Trigonal W3CrMn8 from first principles

W3CrMn8 was built from W3MoMn8 (P3m1; itself a constructed crystal) by replacing Mo by Cr.

Structure relaxed by r2SCAN in the program VASP. Relaxed separately: PBEsol (VASP) and the machine-learned potential MACE-MPA-0.

Computing times, on virtual CPUs of a shared Intel Xeon server
Method | k-points | One run
r2SCAN (VASP) | 7×7×4 | 3.8 min on 8 CPUs
PBEsol (VASP) | 7×7×4 | 1.9 min on 6 CPUs
MACE-MPA-0 | n/a | under 1 s on 1 CPU
One run is the wall time to compute the 12-atom cell from scratch, at fixed geometry with those k-points, plus any analysis of its bands, orbitals and charges, which differs between methods.

The properties listed below are for a state with no moment on Cr or Mn. The formation energy's elemental references include antiferromagnetic fcc Mn. Optical values are for the mean permittivity over polarisations, from direct transitions, broadened by 0.1 eV or more, and lack excitons, local fields and phonons. They have a k-mesh of their own (10×10×6), which can leave them a few per cent off. Free electrons have Gaussian fillings of 0.2 eV here, and an assumed damping of 0.1 eV. In tests on known metals, the reflectance of orange or red light was typically 5 points off, but up to 30 in coloured ones such as copper and gold. In tests on known crystals, the index and extinction at 193 nm were typically 0.1 off, and at times 0.6.

data_W3CrMn8
_symmetry_space_group_name_H-M 'P3m1'
_symmetry_Int_Tables_number 156
_cell_length_a 4.643
_cell_length_b 4.643
_cell_length_c 7.628
_cell_angle_alpha 90
_cell_angle_beta 90
_cell_angle_gamma 120
loop_
_atom_site_label
_atom_site_fract_x
_atom_site_fract_y
_atom_site_fract_z
Mn1 0.6667 0.3333 0.429
Mn2 0.6667 0.3333 0.9291
Mn3 0.0135 0.5068 0.1763
Mn4 0.3231 0.1615 0.6825
Cr1 0.3333 0.6667 0.8621
W1 0 0 0.9897
W2 0 0 0.3651
W3 0.3333 0.6667 0.4989

Formation energy (eV/atom): r2SCAN gives 0.293, PBEsol gives −0.099, MACE-MPA-0 gives −0.100
Volume per atom (Å³): r2SCAN gives 11.87, PBEsol gives 11.74, MACE-MPA-0 gives 12.36
Reflectance at 589 nm (%): r2SCAN gives 62.9, PBEsol gives 62.6
Refractive index at 589 nm: r2SCAN gives 3.19, PBEsol gives 3.42
Extinction coefficient at 193 nm: r2SCAN gives 2.69, PBEsol gives 2.69
Bulk modulus (GPa): MACE-MPA-0 gives 214

It has no band gap in r2SCAN, and the states at the Fermi level are mainly Mn d.

At 0 K, MACE-MPA-0 finds no imaginary vibration in a supercell of 48 atoms. In r2SCAN it is unstable against its elements.